Relaxed structures: F-43m InAs(110) on Pm-3m SrZrO3(110)

1 cell of InAs(110) on 1 of SrZrO3(110), with [1-10] along [001]; the film is strained by −3.8% and −3.8% in the plane and +3.3% along its normal. The learned potential PET-MAD placed the film on the substrate, for up to three pairs of terminations. DFT then relaxed up to 6 Å on each side of the interface, with the rest of the substrate held and the rest of the film rigid, and the same atoms of each slab alone.

The interface (11 As, 11 In, 21 O, 7 Sr and 7 Zr atoms), relaxed in r2SCAN+rVV10:
57
Lattice="4.1398 0 0 0 5.8546 0 0 0 57.6" pbc="T T F"
O 2.075 4.827 7.029
O 0.002 2.68 7.738
Sr 0.002 0.119 7.886
Zr 2.072 3.133 7.941
O 2.071 1.164 9.1
O 2.069 4.005 9.701
Zr 2.07 0.033 10.778
O 0.001 5.761 10.819
Sr 0 3.079 10.984
O 2.07 1.464 12.294
O 2.07 4.391 12.294
Sr 0 0 13.758
O 0 2.927 13.758
Zr 2.07 2.927 13.758
O 2.07 1.464 15.222
O 2.07 4.391 15.222
O 0 0 16.685
Zr 2.07 0 16.685
Sr 0 2.927 16.685
O 2.07 1.464 18.149
O 2.07 4.391 18.149
Sr 0 0 19.612
O 0 2.927 19.612
Zr 2.07 2.927 19.612
O 2.07 1.464 21.076
O 2.07 4.391 21.076
Sr 4.139 3.042 22.429
O 4.138 5.843 22.521
Zr 2.069 5.847 22.56
O 2.07 4.042 23.683
O 2.066 0.977 24.384
O 4.138 2.925 24.965
Zr 2.07 2.872 25.336
Sr 4.135 5.547 25.288
O 2.059 4.487 26.511
As 4.107 1.413 27.89
In 2.042 5.662 28.293
In 4.099 2.555 30.246
As 2.029 4.104 30.358
As 4.098 1.206 32.505
In 2.028 5.515 32.551
In 4.098 2.573 34.748
As 2.028 4.116 34.747
As 4.098 1.189 36.97
In 2.028 5.5 36.971
In 4.098 2.573 39.194
As 2.028 4.116 39.193
As 4.098 1.189 41.416
In 2.028 5.5 41.417
In 4.098 2.573 43.64
As 2.028 4.116 43.64
In 2.029 5.528 45.821
As 4.099 1.224 45.888
As 2.028 4.113 48.029
In 4.098 2.56 48.177
In 2.027 0.103 49.831
As 4.097 1.435 50.589

The strained slab of F-43m InAs(110) alone (11 As and 11 In atoms), relaxed in r2SCAN+rVV10:
22
Lattice="4.1398 0 0 0 5.8546 0 0 0 35.84" pbc="T T F"
As 4.091 1.433 6.51
In 2.021 0.104 7.274
In 4.093 2.563 8.911
As 2.023 4.119 9.087
As 4.092 1.239 11.213
In 2.022 5.541 11.29
In 4.091 2.581 13.472
As 2.021 4.124 13.472
As 4.091 1.197 15.694
In 2.022 5.508 15.695
In 4.091 2.581 17.918
As 2.021 4.124 17.917
As 4.091 1.197 20.141
In 2.022 5.508 20.141
In 4.091 2.581 22.364
As 2.021 4.124 22.364
In 2.023 5.536 24.545
As 4.093 1.232 24.612
As 2.022 4.121 26.753
In 4.092 2.568 26.901
In 2.021 0.111 28.555
As 4.09 1.443 29.313
